Relaxed surfaces of BiTlO3 (Pna21)

Miller indices refer to the conventional cell with roughly a = 6.1 Å, b = 5.7 Å, c = 8.7 Å. A slab's termination, or an adsorbate's site, needn't be the most stable one. Unless it was free, the lattice is the bulk crystal's, which may come from another functional.

A (110) slab (8 Bi, 24 O and 8 Tl atoms), relaxed in r2SCAN with the first 12 atoms held:
40
Lattice="8.3288 0 0 0 8.8553 0 0 0 22.8362" pbc="T T F"
O 1.743 0.318 10.131
O 8.263 6.891 10.179
Bi 8.055 8.815 11.137
Bi 3.867 8.815 11.162
O 5.405 2.463 11.407
O 2.444 3.276 11.386
O 2.924 6.891 11.429
O 5.884 7.704 11.45
Bi 0.274 4.388 11.699
Bi 4.462 4.388 11.674
O 0.066 2.463 12.657
O 6.586 4.745 12.705
O 1.225 2.662 7.338
O 6.354 3.174 7.303
Bi 4.251 4.367 7.446
Bi 8.223 4.194 7.612
O 2.315 5.178 8.305
O 4.012 2.788 8.753
O 5.459 5.242 8.925
O 7 0.266 9.143
Tl 6.085 7.186 9.204
O 4.04 8.121 9.172
Tl 6.094 2.209 9.254
Tl 1.934 2.363 9.34
Tl 2.044 6.976 9.326
O 8.096 3.394 9.598
O 0.232 7.822 13.238
Tl 6.285 2.548 13.51
Tl 6.395 6.791 13.497
Tl 2.244 2.759 13.633
Tl 2.234 6.637 13.582
O 4.289 3.694 13.664
O 1.329 4.694 13.694
O 2.87 0.814 13.911
O 4.317 7.216 14.083
O 6.014 0.75 14.532
Bi 0.106 8.622 15.224
Bi 4.078 8.795 15.391
O 7.104 7.089 15.498
O 1.975 7.602 15.533

A (110) slab with H added as an adsorbate (8 Bi, 1 H, 24 O and 8 Tl atoms, net moment 1 μB), relaxed in r2SCAN with the first 24 atoms held:
41
Lattice="8.3288 0 0 0 8.8553 0 0 0 22.8362" pbc="T T F"
O 1.225 2.662 6.088
O 6.354 3.174 6.053
Bi 4.251 4.367 6.196
Bi 8.223 4.194 6.362
O 2.315 5.178 7.055
O 4.012 2.788 7.503
O 5.459 5.242 7.675
O 7 0.266 7.893
O 4.04 8.121 7.922
Tl 6.094 2.209 8.004
Tl 6.085 7.186 7.954
Tl 1.934 2.363 8.09
Tl 2.044 6.976 8.076
O 8.096 3.394 8.348
O 1.743 0.318 8.881
O 8.263 6.891 8.929
Bi 3.867 8.815 9.912
Bi 8.055 8.815 9.887
O 2.444 3.276 10.136
O 5.405 2.463 10.157
O 2.924 6.891 10.179
O 5.884 7.704 10.2
Bi 0.274 4.388 10.449
Bi 4.462 4.388 10.424
O 0.084 2.44 11.374
O 6.579 4.879 11.408
O 0.282 7.745 12.006
Tl 6.337 6.881 12.227
Tl 2.211 2.69 12.316
Tl 2.269 6.448 12.329
Tl 6.28 2.472 12.434
O 4.162 3.683 12.401
O 1.196 4.65 12.522
O 5.811 0.231 13.015
O 2.548 0.717 13.02
O 4.268 6.886 13.058
Bi 0.382 8.655 13.897
Bi 4.069 8.605 14.21
O 7.311 6.972 14.366
O 1.942 7.395 14.377
H 7.872 6.19 14.481

A (110) slab with H added as an adsorbate (8 Bi, 1 H, 24 O and 8 Tl atoms, net moment 1 μB), relaxed in r2SCAN with the first 24 atoms held:
41
Lattice="8.3288 0 0 0 8.8553 0 0 0 22.8362" pbc="T T F"
O 1.225 2.662 6.088
O 6.354 3.174 6.053
Bi 4.251 4.367 6.196
Bi 8.223 4.194 6.362
O 2.315 5.178 7.055
O 4.012 2.788 7.503
O 5.459 5.242 7.675
O 7 0.266 7.893
O 4.04 8.121 7.922
Tl 6.094 2.209 8.004
Tl 6.085 7.186 7.954
Tl 1.934 2.363 8.09
Tl 2.044 6.976 8.076
O 8.096 3.394 8.348
O 1.743 0.318 8.881
O 8.263 6.891 8.929
Bi 3.867 8.815 9.912
Bi 8.055 8.815 9.887
O 2.444 3.276 10.136
O 5.405 2.463 10.157
O 2.924 6.891 10.179
O 5.884 7.704 10.2
Bi 0.274 4.388 10.449
Bi 4.462 4.388 10.424
O 6.596 4.773 11.362
O 8.286 2.527 11.452
O 0.271 7.975 12.018
Tl 6.212 2.423 12.249
Tl 6.404 6.79 12.209
Tl 2.283 6.886 12.276
O 3.325 0.484 12.364
Tl 2.244 2.492 12.449
O 4.313 3.585 12.396
O 1.237 4.949 12.59
O 4.397 6.883 13.088
O 6.197 0.538 13.243
H 0.583 5.178 13.274
Bi 0.017 8.587 14.065
O 7.344 6.808 14.159
Bi 4.138 8.644 14.157
O 2.049 7.735 14.285

A (110) slab (8 Bi, 24 O and 8 Tl atoms), relaxed in r2SCAN with the first 24 atoms held:
40
Lattice="8.3288 0 0 0 8.8553 0 0 0 22.8362" pbc="T T F"
O 1.225 2.662 6.088
O 6.354 3.174 6.053
Bi 4.251 4.367 6.196
Bi 8.223 4.194 6.362
O 2.315 5.178 7.055
O 4.012 2.788 7.503
O 5.459 5.242 7.675
O 7 0.266 7.893
O 4.04 8.121 7.922
Tl 6.094 2.209 8.004
Tl 6.085 7.186 7.954
Tl 1.934 2.363 8.09
Tl 2.044 6.976 8.076
O 8.096 3.394 8.348
O 1.743 0.318 8.881
O 8.263 6.891 8.929
Bi 3.867 8.815 9.912
Bi 8.055 8.815 9.887
O 2.444 3.276 10.136
O 5.405 2.463 10.157
O 2.924 6.891 10.179
O 5.884 7.704 10.2
Bi 0.274 4.388 10.449
Bi 4.462 4.388 10.424
O 6.595 4.754 11.429
O 0.006 2.504 11.454
O 0.226 7.824 11.985
Tl 6.39 6.783 12.243
Tl 6.26 2.556 12.276
Tl 2.233 6.644 12.331
Tl 2.237 2.767 12.393
O 4.292 3.706 12.42
O 1.336 4.698 12.447
O 2.863 0.825 12.665
O 4.312 7.228 12.829
O 5.993 0.757 13.302
Bi 0.097 8.619 13.973
Bi 4.079 8.801 14.144
O 7.09 7.089 14.244
O 1.959 7.598 14.282

A (110) slab (8 Bi, 24 O and 8 Tl atoms), relaxed in HSE06+D4 with the first 24 atoms held:
40
Lattice="8.3288 0 0 0 8.8553 0 0 0 22.8362" pbc="T T F"
O 1.225 2.662 6.088
O 6.354 3.174 6.053
Bi 4.251 4.367 6.196
Bi 8.223 4.194 6.362
O 2.315 5.178 7.055
O 4.012 2.788 7.503
O 5.459 5.242 7.675
O 7 0.266 7.893
O 4.04 8.121 7.922
Tl 6.094 2.209 8.004
Tl 6.085 7.186 7.954
Tl 1.934 2.363 8.09
Tl 2.044 6.976 8.076
O 8.096 3.394 8.348
O 1.743 0.318 8.881
O 8.263 6.891 8.929
Bi 3.867 8.815 9.912
Bi 8.055 8.815 9.887
O 2.444 3.276 10.136
O 5.405 2.463 10.157
O 2.924 6.891 10.179
O 5.884 7.704 10.2
Bi 0.274 4.388 10.449
Bi 4.462 4.388 10.424
O 6.591 4.78 11.383
O 8.311 2.541 11.462
O 0.246 7.814 11.92
Tl 6.266 2.582 12.24
Tl 6.368 6.782 12.188
Tl 2.243 6.649 12.288
Tl 2.254 2.808 12.377
O 4.311 3.714 12.399
O 1.376 4.712 12.407
O 2.778 0.883 12.726
O 4.302 7.301 12.737
O 5.923 0.841 13.292
Bi 0.125 8.594 13.894
O 7.081 7.1 14.139
Bi 4.092 8.834 14.087
O 1.93 7.56 14.216

A (110) slab with H added as an adsorbate (8 Bi, 1 H, 24 O and 8 Tl atoms, net moment 1 μB), relaxed in HSE06+D4 with the first 24 atoms held:
41
Lattice="8.3288 0 0 0 8.8553 0 0 0 22.8362" pbc="T T F"
O 1.225 2.662 6.088
O 6.354 3.174 6.053
Bi 4.251 4.367 6.196
Bi 8.223 4.194 6.362
O 2.315 5.178 7.055
O 4.012 2.788 7.503
O 5.459 5.242 7.675
O 7 0.266 7.893
O 4.04 8.121 7.922
Tl 6.094 2.209 8.004
Tl 6.085 7.186 7.954
Tl 1.934 2.363 8.09
Tl 2.044 6.976 8.076
O 8.096 3.394 8.348
O 1.743 0.318 8.881
O 8.263 6.891 8.929
Bi 3.867 8.815 9.912
Bi 8.055 8.815 9.887
O 2.444 3.276 10.136
O 5.405 2.463 10.157
O 2.924 6.891 10.179
O 5.884 7.704 10.2
Bi 0.274 4.388 10.449
Bi 4.462 4.388 10.424
O 0.08 2.466 11.38
O 6.585 4.895 11.366
O 0.294 7.743 11.941
Tl 6.321 6.869 12.176
Tl 2.219 2.715 12.285
Tl 2.27 6.457 12.286
Tl 6.279 2.473 12.386
O 4.17 3.679 12.377
O 1.239 4.661 12.486
O 5.792 0.274 12.948
O 2.548 0.761 12.97
O 4.26 6.933 12.974
Bi 0.39 8.667 13.799
Bi 4.08 8.642 14.118
O 7.282 7.003 14.259
O 1.921 7.408 14.286
H 7.818 6.216 14.418
